Relaxed surfaces of Ag4SiO4 (P42/n)

Miller indices refer to the conventional cell with roughly a = 7.4 Å, c = 4.8 Å. A slab's termination, or an adsorbate's site, needn't be the most stable one. Unless it was free, the lattice is the bulk crystal's, which may come from another functional.

A (111) slab (24 Ag, 24 O and 6 Si atoms), relaxed in r2SCAN:
54
Lattice="8.8108 0 0 2.5707 8.4275 0 0 0 25.3442" pbc="T T F"
O 3.263 0.86 7.404
O 0.608 1.241 7.88
Ag 5.856 7.323 7.905
O 2.234 3.291 8.082
Ag 3.973 4.379 8.241
Si 2.152 1.651 8.267
O 5.841 5.309 8.436
Ag 2.854 7.8 8.787
Ag 7.794 2.114 8.974
Ag 9.587 4.334 9.177
Ag 7.835 7.767 9.825
O 2.445 1.335 9.893
Si 6.378 4.853 9.921
O 6.295 3.224 10.082
O 7.951 5.322 10.073
Ag 4.454 2.115 10.192
O 2.418 6.841 10.599
Ag 5.152 7.771 10.751
O 5.471 5.625 11.058
Ag 2.852 4.89 11.241
O 8.197 0.98 11.31
Ag 1.11 2.216 11.732
Si 10.55 7.833 11.715
O 8.957 7.493 11.754
O 3.076 3.026 12.173
Ag 8.586 5.034 12.157
Ag 6.879 2.201 12.459
Ag 7.436 8.399 12.885
Ag 5.73 5.566 13.187
O 2.428 7.574 13.171
Si 3.765 2.766 13.629
O 5.358 3.107 13.59
Ag 4.394 8.384 13.612
O 3.547 1.192 14.035
Ag 2.653 5.71 14.104
O 8.844 4.975 14.286
Ag 9.164 2.828 14.593
O 3.086 3.759 14.745
Ag 7.29 0.057 15.152
O 6.365 5.278 15.271
O 8.02 7.375 15.262
Si 7.937 5.746 15.424
O 0.489 0.837 15.451
Ag 6.48 2.833 15.52
Ag 4.728 6.266 16.168
Ag 3.95 0.058 16.37
Ag 2.651 2.8 16.557
O 8.474 5.29 16.908
Si 0.781 0.521 17.077
Ag 10.342 6.221 17.103
O 3.27 7.309 17.263
Ag 8.459 3.276 17.439
O 2.326 0.931 17.464
O 8.481 1.312 17.94

A (110) slab (16 Ag, 16 O and 4 Si atoms), relaxed in r2SCAN:
36
Lattice="4.7592 0 0 0 10.4863 0 0 0 24.1977" pbc="T T F"
Ag 2.622 1.128 7.741
Ag 4.517 6.371 7.741
O 3.178 4.659 8.167
O 3.961 9.902 8.167
Ag 4.455 3.071 8.553
Ag 2.683 8.314 8.553
O 0.824 1.343 8.927
O 1.555 6.586 8.927
Si 4.754 0.034 9.455
Si 2.385 5.277 9.455
O 1.414 4.103 10.058
O 0.966 9.346 10.058
Ag 2.503 2.3 10.649
Ag 4.636 7.543 10.649
O 3.768 0.547 10.674
O 3.371 5.79 10.674
Ag 0.175 4.149 11.792
Ag 2.205 9.392 11.792
Ag 0.175 1.094 12.406
Ag 2.205 6.338 12.406
Ag 2.503 2.943 13.548
O 3.768 4.697 13.524
Ag 4.636 8.186 13.548
O 3.371 9.94 13.524
O 1.414 1.14 14.14
O 0.966 6.384 14.14
Si 4.754 5.209 14.743
Si 2.385 10.452 14.743
O 0.824 3.9 15.271
O 1.555 9.144 15.271
Ag 4.455 2.172 15.645
Ag 2.683 7.416 15.645
O 3.178 0.584 16.031
O 3.961 5.828 16.031
Ag 2.622 4.115 16.457
Ag 4.517 9.358 16.457

A (221) slab (40 Ag, 40 O and 10 Si atoms), relaxed in r2SCAN:
90
Lattice="10.4863 0 0 5.2432 10.8669 0 0 0 26.6188" pbc="T T F"
O 0.535 0.268 7.257
O 14.533 9.011 7.583
Ag 12.797 10.037 7.749
O 5.898 0.294 7.845
Ag 2.308 1.223 7.915
Ag 9.921 1.929 7.972
Si 5.277 9.862 8.166
O 6.583 8.844 8.342
O 4.091 2.117 8.579
Si 5.24 1.081 9.081
Ag 3.502 4.116 9.227
Ag 6.131 7.035 9.205
O 9.193 3.369 9.339
Ag 8.232 9.667 9.301
Ag 7.28 4.213 9.655
O 10.874 5.364 9.728
Ag 8.927 6.61 9.701
O 15.359 10.47 9.677
O 6.379 1.881 9.998
Ag 8.292 0.771 10.109
O 5.441 5.239 10.091
Ag 11.801 9.28 10.146
O 9.805 10.792 10.085
O 11.685 2.835 10.245
Si 10.428 3.9 10.285
Ag 12.573 6.149 10.61
Ag 14.622 8.778 10.804
Ag 1.142 0.808 11.117
Si 5.019 5.636 11.648
O 3.861 6.788 11.567
Ag 2.726 3.219 11.741
O 9.251 7.312 11.829
O 9.913 3.979 11.856
Ag 7.537 8.557 11.928
Ag 4.113 0.332 12.114
Ag 6.276 2.37 12.073
Ag 8.161 5.082 12.322
O 11.032 9.231 12.253
O 5.923 9.854 12.282
O 4.439 4.319 12.42
O 6.343 6.201 12.421
Ag 9.483 2.125 12.762
Si 10.427 7.829 12.83
Ag 12.783 10.294 12.804
O 11.659 6.743 12.927
O 9.313 0.258 13.692
Ag 13.432 7.574 13.815
Si 5.303 10.039 13.789
Ag 11.49 4.876 13.857
O 4.144 0.8 14.198
O 6.048 2.682 14.199
Ag 2.325 1.919 14.297
O 9.806 8.014 14.337
O 4.697 8.637 14.366
Ag 4.211 4.631 14.546
Ag 6.374 6.668 14.505
Ag 8.192 9.311 14.691
O 11.059 3.022 14.763
O 6.478 10.556 14.79
Ag 7.761 3.781 14.878
Si 5.467 1.364 14.971
O 6.625 0.213 15.052
Ag 9.344 6.193 15.502
Ag 11.594 9.089 15.815
Ag 8.4 0.851 16.009
Si 10.545 3.101 16.334
O 9.287 4.166 16.374
O 5.046 1.761 16.528
Ag 12.68 6.23 16.509
O 5.924 7.076 16.534
Ag 14.415 8.588 16.473
O 4.107 5.119 16.621
Ag 1.559 0.391 16.917
O 10.098 1.636 16.891
O 10.857 7.398 16.942
Ag 3.206 2.788 16.964
O 11.78 3.632 17.28
Ag 7.497 8.201 17.318
Ag 6.984 2.885 17.392
Ag 9.599 10.833 17.414
Si 5.246 5.919 17.538
O 6.395 4.884 18.04
O 9.146 9.024 18.277
Si 10.452 8.005 18.452
Ag 11.051 5.072 18.647
Ag 8.178 5.777 18.704
O 4.588 6.706 18.774
Ag 13.419 7.83 18.869
O 11.683 8.857 19.036
O 9.952 6.733 19.362

A (101) slab (24 Ag, 24 O and 6 Si atoms), relaxed in r2SCAN:
54
Lattice="7.4149 0 0 0 8.8108 0 0 0 25.8611" pbc="T T F"
O 6.687 3.065 7.481
Ag 5.837 4.892 7.682
Ag 2.477 1.301 7.778
O 5.028 6.786 7.916
Ag 3.291 3.889 8.445
O 2.508 6.055 8.374
Ag 6.519 8.146 8.424
O 0.386 0.947 8.704
Si 7.31 2.531 8.859
Si 3.744 6.935 8.942
O 3.311 8.502 9.089
O 1.259 3.348 9.29
Ag 4.588 1.288 9.65
Ag 0.941 5.928 9.768
O 6.227 2.584 10.106
O 4.245 6.385 10.425
Ag 5.141 4.407 10.507
Ag 1.258 0.125 10.567
Ag 2.272 2.963 11.134
O 7.067 5.685 11.428
Ag 6.129 7.64 11.549
O 4.986 0.582 11.995
Ag 2.907 6.154 12.057
O 2.4 8.659 12.372
Ag 6.616 1.926 12.472
Si 3.654 0.733 12.937
O 0.502 3.569 12.896
Si 0.054 5.145 12.924
O 3.205 2.308 12.965
Ag 4.506 3.951 13.389
O 1.308 6.029 13.489
Ag 0.8 8.534 13.804
O 6.136 5.296 13.866
Ag 4.993 7.048 14.312
O 4.055 0.192 14.434
Ag 1.435 2.914 14.727
Ag 2.45 5.752 15.294
Ag 5.981 1.47 15.354
O 6.877 8.303 15.436
O 4.896 3.294 15.755
Ag 2.767 8.76 16.093
Ag 6.535 4.589 16.212
O 2.449 2.529 16.572
O 0.397 6.186 16.772
Si 7.378 7.753 16.919
Si 3.812 3.346 17.002
O 3.321 4.93 17.157
Ag 0.416 1.988 17.416
Ag 4.604 6.542 17.437
O 1.2 8.633 17.487
O 6.094 7.902 17.945
Ag 1.231 4.576 18.083
Ag 5.285 0.985 18.179
O 4.435 2.812 18.381
